Relaxed structures from a DFT study of the hcp Ru(0001) / 7.2 F atoms per nm² / CsCl-type RuAl(110) junction

They can include metastable forms and reference structures, such as a clean host or a free molecule. Learned potentials proposed many of the starting structures, and made any amorphous part.

The stack (Al45F7Ru120), relaxed in r2SCAN under constraints:
172
Lattice="7.231 0 0 2.4955 13.5281 0 0 0 35" pbc="T T F"
Ru 4.129 0.6 6.5
Ru 6.705 1.501 6.5
Ru 2.051 2.403 6.5
Ru 4.628 3.305 6.5
Ru 7.204 4.207 6.5
Ru 2.55 5.109 6.5
Ru 5.127 6.011 6.5
Ru 7.704 6.913 6.5
Ru 3.049 7.815 6.5
Ru 5.626 8.716 6.5
Ru 8.203 9.618 6.5
Ru 3.548 10.52 6.5
Ru 6.125 11.422 6.5
Ru 8.702 12.324 6.5
Ru 4.048 13.226 6.5
Ru 7.23 0.002 8.614
Ru 2.576 0.904 8.614
Ru 5.153 1.805 8.614
Ru 7.73 2.707 8.614
Ru 3.075 3.609 8.614
Ru 5.652 4.511 8.614
Ru 8.229 5.413 8.614
Ru 3.574 6.315 8.614
Ru 6.151 7.217 8.614
Ru 8.728 8.118 8.614
Ru 4.073 9.02 8.614
Ru 6.65 9.922 8.614
Ru 9.227 10.824 8.614
Ru 4.573 11.726 8.614
Ru 7.149 12.628 8.614
Ru 4.127 0.605 10.729
Ru 6.701 1.498 10.724
Ru 2.043 2.398 10.728
Ru 4.624 3.297 10.727
Ru 7.202 4.205 10.728
Ru 2.547 5.104 10.721
Ru 5.123 6.005 10.725
Ru 7.71 6.903 10.732
Ru 3.048 7.815 10.729
Ru 5.631 8.728 10.727
Ru 8.207 9.626 10.726
Ru 3.553 10.531 10.729
Ru 6.128 11.434 10.717
Ru 8.701 12.336 10.728
Ru 4.045 13.235 10.724
Ru 7.715 2.704 12.85
Ru 3.052 3.594 12.847
Ru 3.57 6.304 12.842
Ru 6.135 7.212 12.814
Ru 8.728 8.126 12.837
Ru 4.075 9.017 12.843
Ru 6.666 9.951 12.842
Ru 9.221 10.837 12.84
Ru 4.592 11.758 12.833
Ru 7.145 12.644 12.844
Ru 0.007 0.018 12.871
Ru 2.569 0.907 12.863
Ru 5.161 1.781 12.869
Ru 5.641 4.508 12.874
Ru 1.01 5.39 12.858
Ru 7.651 6.901 14.835
Ru 4.578 3.275 14.94
Ru 2.59 5.03 14.91
Ru 5.103 6.062 14.872
Ru 3.093 7.858 14.898
Ru 5.68 8.709 14.881
Ru 3.57 10.563 14.885
Ru 4.127 0.598 15.01
Ru 6.696 1.492 15.013
Ru 1.998 2.402 15.005
Ru 7.191 4.232 14.96
Ru 8.217 9.614 14.954
Ru 6.137 11.444 14.959
Ru 8.702 12.34 14.954
Ru 4.041 13.197 15.002
Al 4.205 9.124 16.859
Al 5.585 4.147 17.049
Ru 2.553 0.86 17.088
Ru 5.158 1.643 17.145
F 7.421 6.817 17.071
Al 1.536 8.194 17.058
Al 6.829 10.114 17.108
Al 2.162 10.943 17.066
Ru 7.185 12.669 17.098
Ru 7.686 2.691 17.179
Ru 3.021 3.398 17.161
Al 1.218 5.196 17.163
Ru 4.615 11.703 17.176
Ru 2.525 13.514 17.157
F 2.465 6.594 17.315
F 5.068 5.804 17.543
F 4.847 8.402 18.318
F 1.072 5.659 18.99
Ru 8.656 9.582 19.128
Ru 1.975 2.295 19.299
Ru 6.36 11.389 19.318
Ru 4.137 13.21 19.336
Al 4.088 0.442 19.402
Ru 6.592 1.254 19.369
Ru 4.391 3.046 19.359
Al 4.836 5.553 19.356
F 3.419 6.591 19.413
F 6.099 6.867 19.377
Al 8.884 12.235 19.429
Al 6.934 3.687 19.503
Al 3.961 10.535 19.473
Al 6.328 8.712 19.566
Al 1.73 7.225 19.695
Ru 2.926 1.254 21.535
Ru 5.417 4.613 21.547
Al 7.726 10.544 21.516
Ru 2.906 11.374 21.522
Ru 7.756 13.082 21.525
Al 0.476 0.374 21.594
Al 5.383 2.065 21.615
Ru 0.606 2.909 21.59
Al 2.989 3.766 21.562
Al 2.936 8.871 21.615
Ru 5.325 9.657 21.586
Al 5.335 12.227 21.561
Ru 3.02 6.283 21.729
Ru 7.785 8.004 21.669
Al 7.804 5.454 21.781
Al 5.403 7.153 21.835
Al 4.126 0.374 23.74
Ru 6.544 1.23 23.737
Ru 4.147 2.904 23.73
Ru 8.978 9.704 23.734
Al 4.151 10.545 23.736
Ru 6.585 11.379 23.717
Al 8.992 12.228 23.715
Ru 4.193 13.067 23.713
Al 1.74 2.064 23.752
Al 6.575 3.767 23.763
Ru 1.782 4.599 23.772
Al 4.196 5.44 23.791
Ru 6.59 6.303 23.813
Al 1.76 7.148 23.786
Ru 4.143 8.013 23.798
Al 6.558 8.852 23.781
Al 0.508 0.385 25.873
Ru 2.923 1.23 25.873
Al 5.339 2.076 25.873
Ru 7.755 2.921 25.873
Al 2.939 3.767 25.873
Ru 5.355 4.612 25.873
Al 7.77 5.458 25.873
Ru 2.955 6.303 25.873
Al 5.371 7.149 25.873
Ru 7.786 7.994 25.873
Al 2.971 8.84 25.873
Ru 5.387 9.685 25.873
Al 7.802 10.531 25.873
Ru 2.987 11.376 25.873
Al 5.403 12.222 25.873
Ru 7.818 13.067 25.873
Al 4.123 0.385 28.005
Ru 6.539 1.23 28.005
Al 1.723 2.076 28.005
Ru 4.139 2.921 28.005
Al 6.555 3.767 28.005
Ru 1.739 4.612 28.005
Al 4.155 5.458 28.005
Ru 6.571 6.303 28.005
Al 1.755 7.149 28.005
Ru 4.171 7.994 28.005
Al 6.587 8.84 28.005
Ru 9.002 9.685 28.005
Al 4.187 10.531 28.005
Ru 6.603 11.376 28.005
Al 9.018 12.222 28.005
Ru 4.203 13.067 28.005

The stack (Al43F7Ru118), relaxed in r2SCAN under constraints:
168
Lattice="7.231 0 0 2.4955 13.5281 0 0 0 35" pbc="T T F"
Ru 4.129 0.6 6.5
Ru 6.705 1.501 6.5
Ru 2.051 2.403 6.5
Ru 4.628 3.305 6.5
Ru 7.204 4.207 6.5
Ru 2.55 5.109 6.5
Ru 5.127 6.011 6.5
Ru 7.704 6.913 6.5
Ru 3.049 7.815 6.5
Ru 5.626 8.716 6.5
Ru 8.203 9.618 6.5
Ru 3.548 10.52 6.5
Ru 6.125 11.422 6.5
Ru 8.702 12.324 6.5
Ru 4.048 13.226 6.5
Ru 7.23 0.002 8.614
Ru 2.576 0.904 8.614
Ru 5.153 1.805 8.614
Ru 7.73 2.707 8.614
Ru 3.075 3.609 8.614
Ru 5.652 4.511 8.614
Ru 8.229 5.413 8.614
Ru 3.574 6.315 8.614
Ru 6.151 7.217 8.614
Ru 8.728 8.118 8.614
Ru 4.073 9.02 8.614
Ru 6.65 9.922 8.614
Ru 9.227 10.824 8.614
Ru 4.573 11.726 8.614
Ru 7.149 12.628 8.614
Ru 4.127 0.598 10.721
Ru 6.699 1.502 10.718
Ru 2.047 2.408 10.716
Ru 4.623 3.306 10.723
Ru 7.205 4.209 10.726
Ru 2.546 5.105 10.718
Ru 5.13 6.008 10.727
Ru 7.708 6.905 10.73
Ru 3.051 7.812 10.734
Ru 5.63 8.72 10.736
Ru 8.205 9.624 10.739
Ru 3.551 10.529 10.732
Ru 6.127 11.425 10.736
Ru 8.702 12.325 10.728
Ru 4.042 13.226 10.727
Ru 2.576 0.919 12.827
Ru 5.148 1.794 12.844
Ru 7.727 2.718 12.839
Ru 3.569 6.294 12.838
Ru 6.169 7.206 12.844
Ru 1.499 8.103 12.848
Ru 4.066 9.018 12.848
Ru 2.005 10.833 12.85
Ru 7.214 0.002 12.855
Ru 3.049 3.625 12.86
Ru 5.652 4.514 12.876
Ru 1.008 5.408 12.87
Ru 6.653 9.911 12.857
Ru 4.569 11.721 12.867
Ru 7.175 12.635 12.85
Ru 4.122 0.612 14.947
Ru 6.672 1.514 14.926
Ru 4.602 3.303 14.93
Ru 5.134 6.064 14.893
Ru 7.696 6.899 14.894
Ru 3.075 7.794 14.882
Ru 5.585 8.653 14.884
Ru 8.24 9.58 14.943
Ru 6.153 11.446 14.936
Ru 4.043 13.244 14.917
Ru 2.017 2.421 14.957
Ru 7.203 4.26 14.982
Ru 2.549 5.119 14.957
Ru 3.564 10.491 14.969
Ru 8.726 12.307 14.993
Al 6.713 9.927 16.926
Ru 7.204 0.078 17.034
Ru 2.591 0.966 17.025
Al 5.555 4.381 17.032
Al 2.55 9.275 17.033
Al 4.625 11.875 17.022
Ru 5.161 1.7 17.069
Ru 7.676 2.656 17.062
Ru 2.977 3.536 17.087
Ru 7.199 12.7 17.082
F 6.429 8.36 17.896
F 5.296 5.967 17.965
F 1.698 7.971 17.989
F 2.864 5.902 18.24
F 3.9 9.09 18.282
F 1.999 10.466 18.272
F 7.709 5.596 18.753
Ru 6.497 11.452 19.079
Ru 1.999 2.332 19.188
Ru 4.444 3.009 19.245
Al 9.071 12.125 19.219
Ru 4.159 13.149 19.201
Al 4.128 0.486 19.318
Ru 6.646 1.282 19.258
Al 7.062 3.902 19.299
Al 4.224 5.495 19.371
Al 1.672 6.806 19.35
Al 4.262 10.46 19.462
Al 6.723 8.942 19.554
Ru 7.877 13.035 21.314
Al 0.579 0.37 21.431
Ru 3.007 1.275 21.398
Ru 0.655 2.905 21.389
Al 3.029 3.811 21.396
Ru 5.489 4.598 21.354
Ru 3.048 6.342 21.43
Ru 7.911 7.939 21.399
Al 7.889 10.527 21.408
Ru 3.052 11.367 21.404
Al 5.456 12.244 21.418
Al 5.457 2.047 21.476
Al 5.48 7.13 21.487
Al 3.057 8.849 21.506
Ru 5.463 9.671 21.471
Al 7.861 5.431 21.609
Al 4.231 0.37 23.551
Ru 6.637 1.227 23.566
Al 1.817 2.071 23.57
Ru 4.226 2.909 23.555
Al 6.645 3.77 23.574
Ru 1.857 4.594 23.587
Al 4.271 5.446 23.561
Ru 6.657 6.309 23.604
Al 1.858 7.15 23.622
Ru 4.278 7.998 23.593
Al 6.694 8.835 23.58
Ru 1.855 9.698 23.571
Al 4.259 10.541 23.584
Ru 6.688 11.377 23.551
Al 9.089 12.229 23.55
Ru 4.299 13.078 23.56
Al 0.603 0.384 25.691
Ru 3.019 1.23 25.691
Al 5.434 2.075 25.691
Ru 0.619 2.921 25.691
Al 3.035 3.766 25.691
Ru 5.45 4.612 25.691
Al 7.866 5.457 25.691
Ru 3.051 6.303 25.691
Al 5.466 7.148 25.691
Ru 7.882 7.994 25.691
Al 3.067 8.839 25.691
Ru 5.482 9.685 25.691
Al 7.898 10.53 25.691
Ru 3.083 11.376 25.691
Al 5.498 12.221 25.691
Ru 7.914 13.067 25.691
Al 4.219 0.384 27.822
Ru 6.634 1.23 27.822
Al 1.819 2.075 27.822
Ru 4.235 2.921 27.822
Al 6.65 3.766 27.822
Ru 1.835 4.612 27.822
Al 4.251 5.457 27.822
Ru 6.666 6.303 27.822
Al 1.851 7.148 27.822
Ru 4.266 7.994 27.822
Al 6.682 8.839 27.822
Ru 1.867 9.685 27.822
Al 4.282 10.53 27.822
Ru 6.698 11.376 27.822
Al 9.114 12.221 27.822
Ru 4.298 13.067 27.822

The stack (Al44F7Ru119, net moment 2.5 μB), relaxed in r2SCAN under constraints:
170
Lattice="7.231 0 0 2.4955 13.5281 0 0 0 35" pbc="T T F"
Ru 4.129 0.6 6.5
Ru 6.705 1.501 6.5
Ru 2.051 2.403 6.5
Ru 4.628 3.305 6.5
Ru 7.204 4.207 6.5
Ru 2.55 5.109 6.5
Ru 5.127 6.011 6.5
Ru 7.704 6.913 6.5
Ru 3.049 7.815 6.5
Ru 5.626 8.716 6.5
Ru 8.203 9.618 6.5
Ru 3.548 10.52 6.5
Ru 6.125 11.422 6.5
Ru 8.702 12.324 6.5
Ru 4.048 13.226 6.5
Ru 7.23 0.002 8.614
Ru 2.576 0.904 8.614
Ru 5.153 1.805 8.614
Ru 7.73 2.707 8.614
Ru 3.075 3.609 8.614
Ru 5.652 4.511 8.614
Ru 8.229 5.413 8.614
Ru 3.574 6.315 8.614
Ru 6.151 7.217 8.614
Ru 8.728 8.118 8.614
Ru 4.073 9.02 8.614
Ru 6.65 9.922 8.614
Ru 9.227 10.824 8.614
Ru 4.573 11.726 8.614
Ru 7.149 12.628 8.614
Ru 4.127 0.603 10.718
Ru 6.703 1.507 10.717
Ru 2.049 2.402 10.712
Ru 4.622 3.303 10.727
Ru 7.199 4.205 10.731
Ru 2.549 5.111 10.735
Ru 5.126 6.011 10.731
Ru 7.705 6.906 10.734
Ru 3.05 7.81 10.731
Ru 5.622 8.717 10.724
Ru 8.208 9.617 10.727
Ru 3.552 10.523 10.736
Ru 6.126 11.429 10.729
Ru 8.707 12.327 10.722
Ru 4.052 13.226 10.731
Ru 0.004 0.018 12.827
Ru 5.158 1.798 12.842
Ru 0.511 2.688 12.843
Ru 3.06 3.601 12.828
Ru 6.646 9.912 12.841
Ru 7.15 12.644 12.826
Ru 2.584 0.927 12.859
Ru 5.629 4.503 12.857
Ru 8.217 5.418 12.875
Ru 3.58 6.313 12.874
Ru 6.143 7.22 12.853
Ru 1.507 8.108 12.855
Ru 4.079 9.026 12.86
Ru 9.223 10.823 12.859
Ru 4.581 11.725 12.858
Ru 4.115 0.592 14.944
Ru 7.157 4.178 14.937
Ru 5.163 6.013 14.931
Ru 7.673 6.964 14.885
Ru 3.056 7.849 14.89
Ru 5.636 8.737 14.88
Ru 8.174 9.576 14.872
Ru 3.559 10.51 14.949
Ru 6.179 11.408 14.918
Ru 8.705 12.341 14.902
Ru 4.064 13.246 14.932
Ru 6.733 1.505 14.974
Ru 2.049 2.416 15.005
Ru 4.582 3.29 14.963
Ru 2.551 5.098 14.95
Al 0.973 5.063 17.004
Al 9.199 10.996 16.977
Al 4.714 11.646 16.963
Ru 0.068 0.006 17.061
Ru 2.602 0.861 17.141
Ru 5.172 1.68 17.062
Al 5.593 4.309 17.109
Al 3.687 6.101 17.066
F 3.051 7.721 17.087
Ru 7.177 12.692 17.057
Ru 0.484 2.572 17.191
Ru 3.03 3.54 17.221
F 7.69 6.704 17.476
F 8.453 9.469 17.585
F 5.333 10.605 18.347
F 5.863 8.149 18.371
F 3.326 9.137 18.994
Ru 6.706 1.394 19.24
Al 6.851 6.699 19.187
Ru 8.911 12.258 19.23
Ru 4.136 0.391 19.297
Ru 1.888 2.148 19.348
Al 4.398 2.88 19.341
Ru 6.897 4.021 19.31
Ru 4.526 5.376 19.275
Al 2.112 4.671 19.445
Al 4.422 7.807 19.385
F 8.251 7.932 19.392
Al 8.856 9.664 19.376
Al 6.558 11.405 19.449
Al 4.13 13.162 19.375
Ru 7.911 5.492 21.431
Ru 7.901 10.521 21.448
Ru 0.578 0.415 21.461
Al 3.037 1.243 21.547
Ru 5.487 2.092 21.453
Al 0.676 2.946 21.539
Ru 3.118 3.764 21.504
Al 3.118 6.291 21.502
Ru 5.509 7.186 21.476
Al 3.043 11.412 21.463
Ru 5.439 12.239 21.477
Al 7.894 13.078 21.498
Al 5.504 4.638 21.584
Al 7.9 8.015 21.636
Ru 3.113 8.859 21.624
Al 5.529 9.705 21.619
Ru 4.249 0.401 23.64
Al 6.659 1.254 23.639
Ru 1.847 2.093 23.648
Al 1.876 4.64 23.63
Al 6.721 6.324 23.649
Al 6.707 11.392 23.642
Ru 9.134 12.254 23.637
Al 4.268 2.941 23.664
Ru 6.69 3.784 23.651
Ru 4.285 5.476 23.663
Ru 1.906 7.173 23.656
Al 4.32 8.011 23.683
Ru 6.708 8.861 23.689
Al 1.87 9.722 23.676
Ru 4.287 10.565 23.656
Al 4.314 13.09 23.663
Ru 0.632 0.407 25.774
Al 3.048 1.252 25.774
Ru 5.464 2.098 25.774
Al 0.648 2.943 25.774
Ru 3.064 3.789 25.774
Al 5.48 4.634 25.774
Ru 7.895 5.48 25.774
Al 3.08 6.325 25.774
Ru 5.496 7.171 25.774
Al 7.911 8.016 25.774
Ru 3.096 8.862 25.774
Al 5.512 9.707 25.774
Ru 7.927 10.553 25.774
Al 3.112 11.398 25.774
Ru 5.528 12.244 25.774
Al 7.943 13.089 25.774
Ru 4.248 0.407 27.905
Al 6.664 1.252 27.905
Ru 1.848 2.098 27.905
Al 4.264 2.943 27.905
Ru 6.68 3.789 27.905
Al 1.864 4.634 27.905
Ru 4.28 5.48 27.905
Al 6.696 6.325 27.905
Ru 1.88 7.171 27.905
Al 4.296 8.016 27.905
Ru 6.712 8.862 27.905
Al 1.896 9.707 27.905
Ru 4.312 10.553 27.905
Al 6.728 11.398 27.905
Ru 9.143 12.244 27.905
Al 4.328 13.089 27.905

One of the parted halves (Al5F2Ru81), relaxed in r2SCAN with the first 30 atoms held:
88
Lattice="7.231 0 0 2.4955 13.5281 0 0 0 35" pbc="T T F"
Ru 4.129 0.6 6.5
Ru 6.705 1.501 6.5
Ru 2.051 2.403 6.5
Ru 4.628 3.305 6.5
Ru 7.204 4.207 6.5
Ru 2.55 5.109 6.5
Ru 5.127 6.011 6.5
Ru 7.704 6.913 6.5
Ru 3.049 7.815 6.5
Ru 5.626 8.716 6.5
Ru 8.203 9.618 6.5
Ru 3.548 10.52 6.5
Ru 6.125 11.422 6.5
Ru 8.702 12.324 6.5
Ru 4.048 13.226 6.5
Ru 7.23 0.002 8.614
Ru 2.576 0.904 8.614
Ru 5.153 1.805 8.614
Ru 7.73 2.707 8.614
Ru 3.075 3.609 8.614
Ru 5.652 4.511 8.614
Ru 8.229 5.413 8.614
Ru 3.574 6.315 8.614
Ru 6.151 7.217 8.614
Ru 8.728 8.118 8.614
Ru 4.073 9.02 8.614
Ru 6.65 9.922 8.614
Ru 9.227 10.824 8.614
Ru 4.573 11.726 8.614
Ru 7.149 12.628 8.614
Ru 4.124 0.599 10.717
Ru 6.702 1.502 10.708
Ru 2.048 2.403 10.706
Ru 4.623 3.309 10.711
Ru 7.203 4.214 10.725
Ru 2.55 5.123 10.731
Ru 5.133 6.022 10.735
Ru 7.707 6.915 10.743
Ru 3.047 7.814 10.738
Ru 5.635 8.717 10.741
Ru 8.205 9.619 10.739
Ru 3.549 10.526 10.739
Ru 6.126 11.423 10.731
Ru 8.7 12.325 10.727
Ru 4.045 13.226 10.716
Ru 7.222 0.014 12.833
Ru 2.569 0.923 12.846
Ru 5.147 1.789 12.829
Ru 0.499 2.696 12.824
Ru 3.056 3.605 12.812
Ru 5.631 4.524 12.838
Ru 7.137 12.62 12.837
Ru 8.223 5.448 12.87
Ru 3.595 6.345 12.88
Ru 6.169 7.222 12.884
Ru 1.509 8.111 12.884
Ru 4.089 9.011 12.861
Ru 6.649 9.914 12.865
Ru 1.993 10.804 12.876
Ru 4.585 11.726 12.863
Ru 4.106 0.591 14.949
Ru 4.585 3.277 14.883
Ru 7.185 4.177 14.879
Ru 2.581 5.104 14.906
Ru 3.065 7.861 14.936
Ru 5.642 8.72 14.916
Ru 3.586 10.497 14.922
Ru 8.702 12.336 14.905
Ru 4.026 13.235 14.922
Ru 6.705 1.518 14.954
Ru 2.039 2.427 14.98
Ru 5.181 6.035 14.978
Ru 7.72 6.933 14.972
Ru 8.212 9.586 14.968
Ru 6.115 11.38 14.963
Al 1.076 5.119 16.947
Ru 7.161 0.117 16.985
Ru 2.583 0.971 17.008
Ru 5.115 1.663 16.993
Ru 0.533 2.61 17.03
Ru 3.123 3.522 17.034
Al 5.668 4.23 17.014
Al 3.694 6.198 17.021
Al 9.243 10.922 16.977
Ru 7.184 12.677 16.985
Al 4.669 11.878 17.084
F 3.489 10.89 18.126
F 3.537 7.125 18.395

One of the parted halves (Al39F5Ru38), relaxed in r2SCAN with the first 32 atoms held:
82
Lattice="7.231 0 0 2.4955 13.5281 0 0 0 35" pbc="T T F"
Ru 0.609 0.436 25.765
Al 3.024 1.282 25.765
Ru 5.44 2.128 25.765
Al 0.625 2.973 25.765
Ru 3.04 3.819 25.765
Al 5.456 4.664 25.765
Ru 7.871 5.51 25.765
Al 3.056 6.355 25.765
Ru 5.472 7.201 25.765
Al 7.887 8.046 25.765
Ru 3.072 8.892 25.765
Al 5.488 9.737 25.765
Ru 7.903 10.583 25.765
Al 3.088 11.428 25.765
Ru 5.504 12.274 25.765
Al 7.919 13.119 25.765
Ru 4.224 0.436 27.896
Al 6.64 1.282 27.896
Ru 1.824 2.128 27.896
Al 4.24 2.973 27.896
Ru 6.656 3.819 27.896
Al 1.84 4.664 27.896
Ru 4.256 5.51 27.896
Al 6.672 6.355 27.896
Ru 1.856 7.201 27.896
Al 4.272 8.046 27.896
Ru 6.688 8.892 27.896
Al 1.872 9.737 27.896
Ru 4.288 10.583 27.896
Al 6.704 11.428 27.896
Ru 9.119 12.274 27.896
Al 4.304 13.119 27.896
F 7.678 10.361 18.076
F 5.192 11.915 18.088
F 2.863 8.884 18.224
F 7.737 7.806 18.584
F 5.339 9.481 18.704
Al 8.659 9.273 19.234
Al 6.313 11.009 19.243
Al 4.362 3.037 19.348
Al 4.191 13.01 19.267
Ru 1.915 2.053 19.418
Ru 6.785 3.899 19.407
Al 1.993 4.645 19.415
Al 6.803 6.446 19.393
Al 4.211 8.197 19.37
Ru 4.187 0.519 19.492
Ru 6.774 1.341 19.454
Ru 4.417 5.603 19.475
Ru 8.827 12.473 19.456
Ru 7.915 10.521 21.285
Ru 5.445 7.211 21.448
Ru 5.459 12.239 21.393
Ru 0.601 0.401 21.481
Ru 5.456 2.119 21.484
Al 0.664 2.962 21.535
Ru 3.085 3.8 21.522
Ru 7.903 5.507 21.474
Al 3.041 6.35 21.526
Ru 2.992 8.889 21.466
Al 3.075 11.407 21.467
Al 3.024 1.274 21.6
Al 5.485 4.657 21.552
Al 5.463 9.72 21.635
Al 7.867 13.101 21.618
Al 7.826 8.012 21.653
Al 6.644 1.277 23.638
Ru 1.816 2.115 23.649
Ru 6.654 3.808 23.642
Al 1.852 4.662 23.646
Al 6.677 6.357 23.625
Al 4.271 8.054 23.63
Ru 4.265 10.592 23.643
Al 6.7 11.415 23.606
Ru 9.134 12.27 23.63
Ru 4.23 0.434 23.666
Al 4.233 2.981 23.67
Ru 4.263 5.517 23.654
Ru 1.868 7.19 23.659
Ru 6.678 8.895 23.674
Al 1.847 9.743 23.654
Al 4.328 13.104 23.658

One of the parted halves (Al5FRu81), relaxed in r2SCAN with the first 30 atoms held:
87
Lattice="7.231 0 0 2.4955 13.5281 0 0 0 35" pbc="T T F"
Ru 4.129 0.6 6.5
Ru 6.705 1.501 6.5
Ru 2.051 2.403 6.5
Ru 4.628 3.305 6.5
Ru 7.204 4.207 6.5
Ru 2.55 5.109 6.5
Ru 5.127 6.011 6.5
Ru 7.704 6.913 6.5
Ru 3.049 7.815 6.5
Ru 5.626 8.716 6.5
Ru 8.203 9.618 6.5
Ru 3.548 10.52 6.5
Ru 6.125 11.422 6.5
Ru 8.702 12.324 6.5
Ru 4.048 13.226 6.5
Ru 7.23 0.002 8.614
Ru 2.576 0.904 8.614
Ru 5.153 1.805 8.614
Ru 7.73 2.707 8.614
Ru 3.075 3.609 8.614
Ru 5.652 4.511 8.614
Ru 8.229 5.413 8.614
Ru 3.574 6.315 8.614
Ru 6.151 7.217 8.614
Ru 8.728 8.118 8.614
Ru 4.073 9.02 8.614
Ru 6.65 9.922 8.614
Ru 9.227 10.824 8.614
Ru 4.573 11.726 8.614
Ru 7.149 12.628 8.614
Ru 4.127 0.6 10.713
Ru 6.703 1.507 10.706
Ru 2.046 2.404 10.709
Ru 4.624 3.309 10.709
Ru 7.203 4.21 10.722
Ru 2.554 5.123 10.732
Ru 5.13 6.018 10.739
Ru 7.711 6.916 10.74
Ru 3.053 7.81 10.74
Ru 5.627 8.72 10.735
Ru 8.209 9.621 10.739
Ru 3.549 10.522 10.743
Ru 6.12 11.421 10.728
Ru 8.701 12.321 10.725
Ru 4.047 13.22 10.714
Ru 7.219 0.021 12.818
Ru 2.574 0.927 12.833
Ru 5.153 1.789 12.828
Ru 0.499 2.705 12.827
Ru 3.053 3.604 12.812
Ru 7.126 12.621 12.832
Ru 5.649 4.511 12.853
Ru 8.213 5.44 12.861
Ru 3.591 6.339 12.897
Ru 6.166 7.235 12.864
Ru 1.524 8.11 12.884
Ru 4.081 9.011 12.871
Ru 6.653 9.915 12.865
Ru 2.001 10.802 12.883
Ru 4.576 11.713 12.877
Ru 4.112 0.589 14.946
Ru 4.587 3.274 14.883
Ru 7.198 4.216 14.944
Ru 2.535 5.083 14.908
Ru 5.228 6.007 14.938
Ru 7.71 6.948 14.923
Ru 5.654 8.722 14.91
Ru 6.136 11.385 14.941
Ru 8.691 12.362 14.887
Ru 4.022 13.266 14.892
Ru 6.709 1.506 14.963
Ru 2.053 2.42 14.983
Ru 3.065 7.836 14.985
Ru 8.191 9.573 14.953
Ru 3.592 10.481 14.982
Al 3.711 6.114 16.867
Al 9.188 10.954 16.92
Ru 7.188 0.051 17.015
Ru 2.596 0.976 17.002
Ru 5.134 1.629 17.006
Ru 0.545 2.567 17.032
Al 5.661 4.176 17.032
Al 4.617 11.912 16.993
Ru 7.168 12.668 16.98
Ru 3.13 3.506 17.056
Al 1.115 5.085 17.159
F 7.876 6.26 18.256

One of the parted halves (Al39F6Ru38), relaxed in r2SCAN with the first 32 atoms held:
83
Lattice="7.231 0 0 2.4955 13.5281 0 0 0 35" pbc="T T F"
Ru 0.609 0.436 25.765
Al 3.024 1.282 25.765
Ru 5.44 2.128 25.765
Al 0.625 2.973 25.765
Ru 3.04 3.819 25.765
Al 5.456 4.664 25.765
Ru 7.871 5.51 25.765
Al 3.056 6.355 25.765
Ru 5.472 7.201 25.765
Al 7.887 8.046 25.765
Ru 3.072 8.892 25.765
Al 5.488 9.737 25.765
Ru 7.903 10.583 25.765
Al 3.088 11.428 25.765
Ru 5.504 12.274 25.765
Al 7.919 13.119 25.765
Ru 4.224 0.436 27.896
Al 6.64 1.282 27.896
Ru 1.824 2.128 27.896
Al 4.24 2.973 27.896
Ru 6.656 3.819 27.896
Al 1.84 4.664 27.896
Ru 4.256 5.51 27.896
Al 6.672 6.355 27.896
Ru 1.856 7.201 27.896
Al 4.272 8.046 27.896
Ru 6.688 8.892 27.896
Al 1.872 9.737 27.896
Ru 4.288 10.583 27.896
Al 6.704 11.428 27.896
Ru 9.119 12.274 27.896
Al 4.304 13.119 27.896
F 5.636 7.397 18.127
F 8.769 10.506 18.079
F 2.738 5.548 18.207
F 3.295 8.68 18.212
F 8.05 7.906 18.623
F 5.616 9.964 18.619
Al 6.901 6.644 19.349
Al 4.688 8.48 19.29
Al 1.863 9.267 19.264
Ru 4.111 0.334 19.406
Ru 1.757 2.085 19.411
Al 4.221 2.837 19.353
Ru 6.61 3.97 19.411
Al 1.815 4.603 19.366
Ru 4.544 5.4 19.435
Ru 8.963 12.344 19.413
Al 4.159 13.105 19.355
Ru 6.572 1.375 19.485
Al 6.482 11.33 19.498
Ru 3.103 3.839 21.443
Ru 7.903 5.547 21.436
Ru 5.463 7.227 21.351
Ru 3.097 8.89 21.438
Ru 7.92 10.53 21.387
Ru 0.564 0.427 21.484
Al 2.995 1.296 21.528
Ru 5.427 2.119 21.526
Al 0.657 2.993 21.525
Al 3.063 6.356 21.531
Al 3.06 11.404 21.476
Ru 5.417 12.279 21.51
Al 7.866 13.08 21.539
Al 5.487 4.67 21.633
Al 7.89 8.046 21.639
Al 5.513 9.757 21.662
Ru 4.227 0.446 23.633
Ru 1.816 2.124 23.632
Al 1.853 4.662 23.611
Al 6.681 6.358 23.618
Al 4.287 8.049 23.64
Al 1.868 9.729 23.639
Al 6.701 11.418 23.622
Ru 9.119 12.269 23.632
Al 6.643 1.27 23.655
Al 4.206 2.996 23.676
Ru 6.66 3.804 23.652
Ru 4.258 5.523 23.663
Ru 1.873 7.188 23.658
Ru 6.689 8.887 23.669
Ru 4.265 10.596 23.657
Al 4.303 13.12 23.678
